Relaxed structures: amorphous Si0.8Zn0.2O1.8 on GaN

The learned potential PET-MAD made the insulator by melting and quenching. DFT then relaxed each cell, the stacks only partly.

A periodic stack with two interfaces, and hydrogen caps where the channel is cut (Ga120H18N120O90Si36Zn9), relaxed in r2SCAN:
393
Lattice="9.5674 5.5237 0 -9.5674 5.5237 0 0 0 47.7434" pbc="T T T"
Ga 4.73 2.736 0.04
Ga -0.058 5.558 0.012
Ga 1.488 8.29 0.025
Ga 9.494 5.491 0.147
Ga -6.372 5.383 0.156
Ga -3.244 5.594 0.151
N 3.163 7.33 0.491
N 1.528 4.507 0.561
N -1.634 4.61 0.605
N 4.693 4.615 0.59
N -6.409 7.292 0.602
N 6.324 7.392 0.551
N -0.059 1.821 0.695
N 7.856 4.646 0.669
N -3.24 7.423 0.711
N -0.112 7.398 0.657
N 1.533 10.112 0.74
N -4.744 4.61 0.818
Ga -3.198 1.846 2.539
Ga 3.196 7.359 2.519
Ga -0.007 1.844 2.617
Ga -1.598 4.599 2.578
Ga 1.591 4.589 2.559
Ga 4.773 4.614 2.566
Ga 7.951 4.606 2.602
Ga -6.381 7.357 2.593
Ga -3.191 7.377 2.627
Ga -0.019 7.376 2.594
Ga 1.586 10.122 2.645
Ga -4.775 4.593 2.682
N 0 0 3.237
N -4.784 2.762 3.237
N -1.595 2.762 3.237
N 1.595 2.762 3.237
N 4.784 2.762 3.237
N -6.378 5.524 3.237
N -3.189 5.524 3.237
N 0 5.524 3.237
N 3.189 5.524 3.237
N 6.378 5.524 3.237
N -1.595 8.286 3.237
N 1.595 8.286 3.237
Ga 0 0 5.194
Ga -4.784 2.762 5.194
Ga -1.595 2.762 5.194
Ga 1.595 2.762 5.194
Ga 4.784 2.762 5.194
Ga -6.378 5.524 5.194
Ga -3.189 5.524 5.194
Ga 0 5.524 5.194
Ga 3.189 5.524 5.194
Ga 6.378 5.524 5.194
Ga -1.595 8.286 5.194
Ga 1.595 8.286 5.194
N -3.189 1.841 5.835
N 0 1.841 5.835
N 3.189 1.841 5.835
N -7.973 4.603 5.835
N -4.784 4.603 5.835
N -1.595 4.603 5.835
N 1.595 4.603 5.835
N 4.784 4.603 5.835
N 7.973 4.603 5.835
N -3.189 7.365 5.835
N 0 7.365 5.835
N 3.189 7.365 5.835
Ga -3.189 1.841 7.792
Ga 0 1.841 7.792
Ga 3.189 1.841 7.792
Ga -7.973 4.603 7.792
Ga -4.784 4.603 7.792
Ga -1.595 4.603 7.792
Ga 1.595 4.603 7.792
Ga 4.784 4.603 7.792
Ga 7.973 4.603 7.792
Ga -3.189 7.365 7.792
Ga 0 7.365 7.792
Ga 3.189 7.365 7.792
N 0 0 8.432
N -4.784 2.762 8.432
N -1.595 2.762 8.432
N 1.595 2.762 8.432
N 4.784 2.762 8.432
N -6.378 5.524 8.432
N -3.189 5.524 8.432
N 0 5.524 8.432
N 3.189 5.524 8.432
N 6.378 5.524 8.432
N -1.595 8.286 8.432
N 1.595 8.286 8.432
Ga 0 0 10.389
Ga -4.784 2.762 10.389
Ga -1.595 2.762 10.389
Ga 1.595 2.762 10.389
Ga 4.784 2.762 10.389
Ga -6.378 5.524 10.389
Ga -3.189 5.524 10.389
Ga 0 5.524 10.389
Ga 3.189 5.524 10.389
Ga 6.378 5.524 10.389
Ga -1.595 8.286 10.389
Ga 1.595 8.286 10.389
N -3.189 1.841 11.029
N 0 1.841 11.029
N 3.189 1.841 11.029
N -7.973 4.603 11.029
N -4.784 4.603 11.029
N -1.595 4.603 11.029
N 1.595 4.603 11.029
N 4.784 4.603 11.029
N 7.973 4.603 11.029
N -3.189 7.365 11.029
N 0 7.365 11.029
N 3.189 7.365 11.029
H -3.189 1.841 12.049
H 0 1.841 12.049
H 3.189 1.841 12.049
H -7.973 4.603 12.049
H -1.595 4.603 12.049
H 4.784 4.603 12.049
H -3.189 7.365 12.049
H 0 7.365 12.049
H 3.189 7.365 12.049
H -3.189 1.841 16.009
H 0 1.841 16.009
H 3.189 1.841 16.009
H -7.973 4.603 16.009
H -1.595 4.603 16.009
H 4.784 4.603 16.009
H -3.189 7.365 16.009
H 0 7.365 16.009
H 3.189 7.365 16.009
N -3.189 1.841 17.029
N 0 1.841 17.029
N 3.189 1.841 17.029
N -7.973 4.603 17.029
N -4.784 4.603 17.029
N -1.595 4.603 17.029
N 1.595 4.603 17.029
N 4.784 4.603 17.029
N 7.973 4.603 17.029
N -3.189 7.365 17.029
N 0 7.365 17.029
N 3.189 7.365 17.029
Ga 0 0 17.669
Ga -4.784 2.762 17.669
Ga -1.595 2.762 17.669
Ga 1.595 2.762 17.669
Ga 4.784 2.762 17.669
Ga -6.378 5.524 17.669
Ga -3.189 5.524 17.669
Ga 0 5.524 17.669
Ga 3.189 5.524 17.669
Ga 6.378 5.524 17.669
Ga -1.595 8.286 17.669
Ga 1.595 8.286 17.669
N 0 0 19.626
N -4.784 2.762 19.626
N -1.595 2.762 19.626
N 1.595 2.762 19.626
N 4.784 2.762 19.626
N -6.378 5.524 19.626
N -3.189 5.524 19.626
N 0 5.524 19.626
N 3.189 5.524 19.626
N 6.378 5.524 19.626
N -1.595 8.286 19.626
N 1.595 8.286 19.626
Ga -3.189 1.841 20.266
Ga 0 1.841 20.266
Ga 3.189 1.841 20.266
Ga -7.973 4.603 20.266
Ga -4.784 4.603 20.266
Ga -1.595 4.603 20.266
Ga 1.595 4.603 20.266
Ga 4.784 4.603 20.266
Ga 7.973 4.603 20.266
Ga -3.189 7.365 20.266
Ga 0 7.365 20.266
Ga 3.189 7.365 20.266
N -3.189 1.841 22.223
N 0 1.841 22.223
N 3.189 1.841 22.223
N -7.973 4.603 22.223
N -4.784 4.603 22.223
N -1.595 4.603 22.223
N 1.595 4.603 22.223
N 4.784 4.603 22.223
N 7.973 4.603 22.223
N -3.189 7.365 22.223
N 0 7.365 22.223
N 3.189 7.365 22.223
Ga 0 0 22.863
Ga -4.784 2.762 22.863
Ga -1.595 2.762 22.863
Ga 1.595 2.762 22.863
Ga 4.784 2.762 22.863
Ga -6.378 5.524 22.863
Ga -3.189 5.524 22.863
Ga 0 5.524 22.863
Ga 3.189 5.524 22.863
Ga 6.378 5.524 22.863
Ga -1.595 8.286 22.863
Ga 1.595 8.286 22.863
N 0 0 24.82
N -4.784 2.762 24.82
N -1.595 2.762 24.82
N 1.595 2.762 24.82
N 4.784 2.762 24.82
N -6.378 5.524 24.82
N -3.189 5.524 24.82
N 0 5.524 24.82
N 3.189 5.524 24.82
N 6.378 5.524 24.82
N -1.595 8.286 24.82
N 1.595 8.286 24.82
Ga 0.01 1.834 25.424
Ga -4.789 4.596 25.448
Ga -1.581 4.605 25.381
Ga -3.188 7.384 25.434
Ga 0.015 7.376 25.43
Ga 1.598 10.124 25.439
Ga -3.192 1.843 25.49
Ga 1.598 4.606 25.487
Ga 7.974 4.611 25.474
Ga -6.358 7.372 25.486
Ga 3.198 7.364 25.534
Ga 4.778 4.598 25.566
N 0.053 1.816 27.339
N -7.929 4.614 27.347
N -1.529 4.615 27.273
N -3.12 7.412 27.344
N 0.088 7.41 27.345
N -4.757 4.616 27.384
N 8.002 4.626 27.436
N -6.284 7.399 27.445
N -3.148 1.871 27.462
N 1.592 4.609 27.45
N 3.257 7.373 27.545
N 4.789 4.601 27.645
Ga -3.125 5.533 27.841
Ga -1.499 2.811 27.906
Ga 1.644 2.733 28.012
Ga -9.496 5.531 27.991
Ga -6.34 5.547 28.003
Ga -0.024 5.586 27.957
Ga -1.513 8.278 27.965
Ga 1.644 8.33 28.101
Ga -4.713 2.834 28.158
Ga 6.431 5.557 28.154
Ga -4.665 8.214 28.241
Ga 3.13 5.531 28.258
O -2.708 5.558 29.563
O -1.144 3.004 29.708
O 1.488 2.448 29.798
O -6.53 5.396 29.804
O -0.067 6.081 29.779
O -1.152 8.397 29.794
O -9.254 5.377 29.89
O 1.666 8.661 29.93
O -4.269 3.028 29.975
O 2.556 5.563 30.049
O 6.809 5.708 29.989
O -4.209 7.746 29.993
Si -7.829 4.686 30.405
Si 0.202 2.844 30.647
Zn -1.368 10.144 30.63
Zn -2.53 1.91 30.709
Si -3.378 6.514 30.653
Si 1.152 5.606 30.817
Si -0.656 7.396 31.032
Si -4.247 3.837 31.406
O 0.602 4.211 31.451
O -4.265 5.452 31.51
O -2.102 6.899 31.634
O -0.472 1.875 31.782
O 0.683 6.796 31.851
O -2.957 3.155 32.146
O -7.773 4.933 32.072
O -0.584 8.885 32.135
O -5.585 3.442 32.247
Si -6.505 4.475 33.042
Zn 0.668 1.207 33.157
O 2.175 2.262 33.236
Zn -1.365 3.297 33.221
O -4.777 8.254 33.533
O -5.777 5.758 33.689
Si -0.968 8.992 33.682
O -2.453 9.617 33.712
Si -6.07 7.337 33.952
O -0.853 4.904 34.092
O 2.479 9.168 34.308
O -0.703 1.839 34.418
Si 5.685 3.728 34.398
O 0.032 9.867 34.617
O 4.952 5.127 34.701
O -1.08 7.609 34.706
Si -0.688 5.893 35.246
Si 1.452 9.626 35.44
O 3.376 1.986 35.59
O 5.608 7.606 35.626
O -3.44 8.455 35.77
Si 4.778 6.233 35.854
Si -0.634 2.061 36.016
O 3.216 6.57 36.024
O 0.67 6.006 36.111
O -7.813 5.495 36.164
Si -2.04 7.819 36.178
O -1.668 3.303 36.356
O -1.923 6.196 36.354
O 0.893 2.434 36.481
Si 2.203 1.488 36.566
O 1.417 8.46 36.557
Si -3.25 3.082 36.72
Si 1.844 6.908 36.787
O -1.16 0.84 36.88
O -3.995 4.471 36.904
O 5.366 5.554 37.224
O -1.332 8.521 37.382
Zn 8.244 4.772 37.59
Zn -3.016 5.504 38.03
O -6.782 6.997 38.066
O -3.294 2.325 38.182
O 2.076 6.626 38.382
Si 5.78 6.38 38.553
O 7.012 5.516 39.221
O 4.511 6.474 39.521
O -2.475 6.28 39.579
Si -6.519 6.721 39.609
Si 3.013 7.049 39.655
O 2.961 8.674 39.735
O -5.022 6.195 39.86
O -7.521 5.557 40.18
O -0.965 9.249 40.23
O 2.84 2.559 40.454
Si 7.496 4.871 40.635
Si -3.61 6.068 40.678
Si 2.384 9.663 40.873
O 2.583 6.564 41.121
O 6.228 4.129 41.286
O 0.045 6.754 41.281
O -3.552 4.591 41.354
Si -0.299 8.335 41.441
O 0.551 2.057 41.512
O 8.089 5.976 41.631
O 1.113 9.099 41.698
Si 1.929 2.861 41.756
O 1.498 4.404 41.783
O -3.647 7.128 41.934
O -6.033 4.407 42.008
Si 1.337 5.994 41.966
Si -3.041 8.541 42.437
Si -0.556 1.446 42.503
Si -4.485 3.872 42.468
O -1.418 8.453 42.617
O -4.112 2.384 42.759
O 2.783 2.315 43.081
O -1.387 2.578 43.265
Zn -6.185 5.994 43.361
O 1.33 6.315 43.55
O 0.266 0.711 43.662
O 5.843 3.586 43.762
O -4.536 4.888 43.826
O 0.558 4.001 44.334
O 3.385 8.013 44.436
O -2.07 4.66 44.5
Si -0.982 3.469 44.567
O -7.416 5.003 44.556
Zn 5.132 7.209 44.555
Zn 2.87 3.158 44.918
Si 1.129 5.452 44.921
Si -8.629 6.041 45.106
Si -3.553 4.632 45.153
Si 2.56 9.04 45.286
Si 5.954 3.847 45.358
O 2.568 5.048 45.655
O 5.842 5.482 45.719
O 1.74 1.79 45.838
O 4.592 3.07 45.912
O -3.789 3.159 45.857
O -1.013 2.689 45.955
O 0.044 5.92 45.975
O 1.261 8.405 45.963
O -2.324 8.731 46.023
O -3.737 5.853 46.144
O -0.085 10.902 46.089
O -6.085 4.171 46.475
Ga -4.81 2.933 47.593
Ga 3.076 5.463 47.611
Ga 1.516 2.594 47.714
Ga -1.615 2.759 47.689
Ga 6.281 5.568 47.679
Ga -1.699 8.351 47.717

A periodic stack with two interfaces, and hydrogen caps where the channel is cut (Ga120H18N120O90Si36Zn9), relaxed in r2SCAN:
393
Lattice="9.5674 5.5237 0 -9.5674 5.5237 0 0 0 47.5284" pbc="T T T"
Ga -1.611 2.784 0.029
Ga -3.204 5.527 0.029
Ga 3.221 5.51 0.086
Ga 0.043 10.958 0.071
Ga 4.765 8.277 0.213
N 0.003 1.827 0.534
N -6.311 7.36 0.457
N -1.573 4.605 0.603
N 1.62 4.592 0.638
N 6.403 7.331 0.625
N 0.053 7.364 0.64
N -1.609 10.068 0.594
N -4.785 4.587 0.723
N 4.816 4.61 0.695
N -3.198 7.337 0.675
N 3.198 7.35 0.734
N 1.63 10.091 0.746
Ga -6.363 7.361 2.518
Ga 0.005 1.84 2.562
Ga -4.79 4.613 2.633
Ga -1.59 4.611 2.58
Ga 1.593 4.604 2.583
Ga 4.787 4.601 2.618
Ga -3.194 7.364 2.597
Ga 0.012 7.369 2.573
Ga 3.176 7.365 2.642
Ga 6.384 7.353 2.614
Ga -1.6 10.109 2.575
Ga 1.606 10.114 2.631
N 0 0 3.237
N -4.784 2.762 3.237
N -1.595 2.762 3.237
N 1.595 2.762 3.237
N 4.784 2.762 3.237
N -6.378 5.524 3.237
N -3.189 5.524 3.237
N 0 5.524 3.237
N 3.189 5.524 3.237
N 6.378 5.524 3.237
N -1.595 8.286 3.237
N 1.595 8.286 3.237
Ga 0 0 5.194
Ga -4.784 2.762 5.194
Ga -1.595 2.762 5.194
Ga 1.595 2.762 5.194
Ga 4.784 2.762 5.194
Ga -6.378 5.524 5.194
Ga -3.189 5.524 5.194
Ga 0 5.524 5.194
Ga 3.189 5.524 5.194
Ga 6.378 5.524 5.194
Ga -1.595 8.286 5.194
Ga 1.595 8.286 5.194
N -3.189 1.841 5.835
N 0 1.841 5.835
N 3.189 1.841 5.835
N -7.973 4.603 5.835
N -4.784 4.603 5.835
N -1.595 4.603 5.835
N 1.595 4.603 5.835
N 4.784 4.603 5.835
N 7.973 4.603 5.835
N -3.189 7.365 5.835
N 0 7.365 5.835
N 3.189 7.365 5.835
Ga -3.189 1.841 7.792
Ga 0 1.841 7.792
Ga 3.189 1.841 7.792
Ga -7.973 4.603 7.792
Ga -4.784 4.603 7.792
Ga -1.595 4.603 7.792
Ga 1.595 4.603 7.792
Ga 4.784 4.603 7.792
Ga 7.973 4.603 7.792
Ga -3.189 7.365 7.792
Ga 0 7.365 7.792
Ga 3.189 7.365 7.792
N 0 0 8.432
N -4.784 2.762 8.432
N -1.595 2.762 8.432
N 1.595 2.762 8.432
N 4.784 2.762 8.432
N -6.378 5.524 8.432
N -3.189 5.524 8.432
N 0 5.524 8.432
N 3.189 5.524 8.432
N 6.378 5.524 8.432
N -1.595 8.286 8.432
N 1.595 8.286 8.432
Ga 0 0 10.389
Ga -4.784 2.762 10.389
Ga -1.595 2.762 10.389
Ga 1.595 2.762 10.389
Ga 4.784 2.762 10.389
Ga -6.378 5.524 10.389
Ga -3.189 5.524 10.389
Ga 0 5.524 10.389
Ga 3.189 5.524 10.389
Ga 6.378 5.524 10.389
Ga -1.595 8.286 10.389
Ga 1.595 8.286 10.389
N -3.189 1.841 11.029
N 0 1.841 11.029
N 3.189 1.841 11.029
N -7.973 4.603 11.029
N -4.784 4.603 11.029
N -1.595 4.603 11.029
N 1.595 4.603 11.029
N 4.784 4.603 11.029
N 7.973 4.603 11.029
N -3.189 7.365 11.029
N 0 7.365 11.029
N 3.189 7.365 11.029
H -3.189 1.841 12.049
H 0 1.841 12.049
H 3.189 1.841 12.049
H -7.973 4.603 12.049
H -1.595 4.603 12.049
H 4.784 4.603 12.049
H -3.189 7.365 12.049
H 0 7.365 12.049
H 3.189 7.365 12.049
H -3.189 1.841 16.009
H 0 1.841 16.009
H 3.189 1.841 16.009
H -7.973 4.603 16.009
H -1.595 4.603 16.009
H 4.784 4.603 16.009
H -3.189 7.365 16.009
H 0 7.365 16.009
H 3.189 7.365 16.009
N -3.189 1.841 17.029
N 0 1.841 17.029
N 3.189 1.841 17.029
N -7.973 4.603 17.029
N -4.784 4.603 17.029
N -1.595 4.603 17.029
N 1.595 4.603 17.029
N 4.784 4.603 17.029
N 7.973 4.603 17.029
N -3.189 7.365 17.029
N 0 7.365 17.029
N 3.189 7.365 17.029
Ga 0 0 17.669
Ga -4.784 2.762 17.669
Ga -1.595 2.762 17.669
Ga 1.595 2.762 17.669
Ga 4.784 2.762 17.669
Ga -6.378 5.524 17.669
Ga -3.189 5.524 17.669
Ga 0 5.524 17.669
Ga 3.189 5.524 17.669
Ga 6.378 5.524 17.669
Ga -1.595 8.286 17.669
Ga 1.595 8.286 17.669
N 0 0 19.626
N -4.784 2.762 19.626
N -1.595 2.762 19.626
N 1.595 2.762 19.626
N 4.784 2.762 19.626
N -6.378 5.524 19.626
N -3.189 5.524 19.626
N 0 5.524 19.626
N 3.189 5.524 19.626
N 6.378 5.524 19.626
N -1.595 8.286 19.626
N 1.595 8.286 19.626
Ga -3.189 1.841 20.266
Ga 0 1.841 20.266
Ga 3.189 1.841 20.266
Ga -7.973 4.603 20.266
Ga -4.784 4.603 20.266
Ga -1.595 4.603 20.266
Ga 1.595 4.603 20.266
Ga 4.784 4.603 20.266
Ga 7.973 4.603 20.266
Ga -3.189 7.365 20.266
Ga 0 7.365 20.266
Ga 3.189 7.365 20.266
N -3.189 1.841 22.223
N 0 1.841 22.223
N 3.189 1.841 22.223
N -7.973 4.603 22.223
N -4.784 4.603 22.223
N -1.595 4.603 22.223
N 1.595 4.603 22.223
N 4.784 4.603 22.223
N 7.973 4.603 22.223
N -3.189 7.365 22.223
N 0 7.365 22.223
N 3.189 7.365 22.223
Ga 0 0 22.863
Ga -4.784 2.762 22.863
Ga -1.595 2.762 22.863
Ga 1.595 2.762 22.863
Ga 4.784 2.762 22.863
Ga -6.378 5.524 22.863
Ga -3.189 5.524 22.863
Ga 0 5.524 22.863
Ga 3.189 5.524 22.863
Ga 6.378 5.524 22.863
Ga -1.595 8.286 22.863
Ga 1.595 8.286 22.863
N 0 0 24.82
N -4.784 2.762 24.82
N -1.595 2.762 24.82
N 1.595 2.762 24.82
N 4.784 2.762 24.82
N -6.378 5.524 24.82
N -3.189 5.524 24.82
N 0 5.524 24.82
N 3.189 5.524 24.82
N 6.378 5.524 24.82
N -1.595 8.286 24.82
N 1.595 8.286 24.82
Ga -1.587 4.602 25.423
Ga -6.384 7.357 25.431
Ga -3.196 1.845 25.492
Ga -0.011 1.849 25.458
Ga -4.785 4.584 25.455
Ga 1.591 4.61 25.451
Ga 4.789 4.622 25.462
Ga 7.978 4.608 25.503
Ga -3.189 7.377 25.451
Ga -0.011 7.371 25.496
Ga 3.183 7.372 25.485
Ga 1.587 10.122 25.487
N -1.595 4.632 27.324
N 3.154 1.83 27.364
N -0.042 1.909 27.409
N -7.99 4.624 27.434
N -4.77 4.555 27.391
N 1.589 4.618 27.392
N 4.808 4.667 27.421
N -3.243 7.419 27.407
N -0.077 7.391 27.45
N 3.149 7.377 27.417
N -3.194 1.851 27.455
N 8.004 4.645 27.486
Ga 4.708 2.815 27.936
Ga -3.201 5.536 27.89
Ga -1.637 2.837 28.036
Ga 1.572 2.777 27.96
Ga -6.361 5.498 28.006
Ga -0.005 5.548 28.038
Ga 3.173 5.553 28.03
Ga 0.04 0.079 28.101
Ga 6.405 5.563 28.117
Ga -1.648 8.322 28.112
Ga 1.547 8.302 28.153
Ga 4.739 8.252 28.155
O -6.005 5.291 29.748
O -2.848 5.716 29.704
O 4.413 2.948 29.788
O -0.206 5.209 29.823
O 0.184 0.582 29.862
O 1.827 2.702 29.88
O -1.971 3.23 29.883
O 3.032 5.21 29.864
O 4.677 7.713 29.919
O 1.443 8.103 29.909
O 6.704 5.611 30.027
O -2.203 8.547 29.954
Si -1.65 4.784 30.361
Si 3.111 3.704 30.495
Zn -3.768 7.248 30.579
Zn 2.902 7.293 30.692
Si 0.982 1.513 30.88
Zn -3.257 2.017 30.909
Si 7.117 4.32 30.919
Si -6.021 5.479 31.33
O -7.426 6.236 31.717
O 5.862 3.862 31.907
O -1.795 5.102 31.937
O -4.761 6.304 31.857
O 0.199 2.379 31.966
O -1.228 10.121 31.979
O 3 3.711 32.059
O -5.978 4.008 32.053
O -2.874 2.215 32.72
O 2.38 7.373 32.795
Zn 1.567 2.997 33.054
O -2.841 7.291 33.127
Si -2.553 5.697 33.216
Si 3.251 8.64 33.338
Si -3.637 8.674 33.367
Si -1.091 10.007 33.578
O -3.578 4.63 33.819
Si -3.49 2.985 33.947
Zn 0.889 7.339 33.92
O 6.943 4.149 34.218
O 4.52 8.088 34.165
O -0.383 8.68 34.211
O 4.655 2.963 34.284
O -1.356 5.793 34.339
O 9.068 5.786 34.316
O 2.346 9.494 34.398
O 2.131 3.164 34.897
O -6.144 6.312 35.058
Si 3.542 2.385 35.313
O -2.71 2.743 35.367
O 0.795 6.164 35.538
Si -6.91 4.998 35.618
Si -0.776 5.835 35.804
Zn -1.571 8.895 35.901
Si -0.259 0.384 35.952
Zn 1.858 4.625 36.035
O -8.298 5.471 36.273
O -0.396 1.954 36.363
Si -1.66 2.937 36.553
O -1.011 4.457 36.597
O -6.024 4.186 36.704
O 8.276 4.978 36.736
O -1.458 7.108 36.713
O 3.882 2.759 36.812
O 2.391 5.188 37.755
O -2.328 2.684 37.996
Si -6.173 3.662 38.226
O 2.469 7.842 38.25
Zn 3.688 3.773 38.306
Si -1.263 7.101 38.405
O 0.19 6.435 38.512
Si 1.818 6.423 38.656
O -4.709 3.344 38.872
O -2.531 6.269 38.941
O 5.528 6.352 38.947
O -6.818 4.887 39.05
Si -3.461 2.337 39.075
O -1.282 8.557 39.1
O 4.538 4.045 39.872
Si 5.43 5.308 40.197
O 2.105 6.102 40.209
O -4.865 6.155 40.289
Si -3.296 6.396 40.398
Si -6.344 5.468 40.496
O -2.819 2.432 40.58
O 1.331 3.597 40.572
O 6.966 4.888 40.573
Si -1.841 8.99 40.597
O -7.339 6.673 40.906
O -2.917 7.847 41.011
O -0.352 1.526 41.167
Si 1.519 5.051 41.297
O -2.589 5.3 41.323
Si 1.131 2.193 41.392
O -6.404 4.261 41.513
O 4.802 6.157 41.464
O -0.623 9.032 41.648
Si -1.741 2.141 41.748
O 0.065 5.573 41.792
Si -1.381 5.066 42.357
Zn -5.338 3.266 42.51
O -1.274 3.478 42.492
O 2.641 4.994 42.478
Si 4.074 5.64 42.81
O 1.279 2.714 42.923
O 7.209 6.818 43.03
Si -0.41 8.989 43.266
O -3.897 3.658 43.533
O 5.115 4.697 43.606
O 3.711 7.066 43.625
O 0.951 9.818 43.581
O -1.75 5.679 43.785
O -0.065 7.528 43.815
O -1.883 9.463 43.873
Si 1.167 2.17 44.43
O -7.484 6.391 44.441
Si -1.92 1.502 44.578
Si 6.321 4.356 44.645
O -0.349 1.592 44.693
Si -0.838 6.532 44.838
Si -7.992 4.941 44.955
Si -3.742 3.726 45.083
Si 3.389 7.183 45.255
O 6.837 5.814 45.415
O -2.349 2.828 45.504
O 1.582 3.125 45.63
O 0.081 5.503 45.659
O 1.986 7.775 45.717
O -6.645 4.626 45.829
O -3.643 5.101 45.836
O 4.681 8.182 45.786
O 5.771 3.53 45.893
O 3.682 5.735 45.853
O -1.72 7.39 45.86
O 0.263 10.362 45.905
Ga 1.63 2.793 47.42
Ga -4.656 8.354 47.448
Ga -6.367 5.429 47.483
Ga 0.058 5.536 47.47
Ga 6.389 5.48 47.52
Ga -1.581 8.186 47.488
Ga 1.642 8.286 47.497
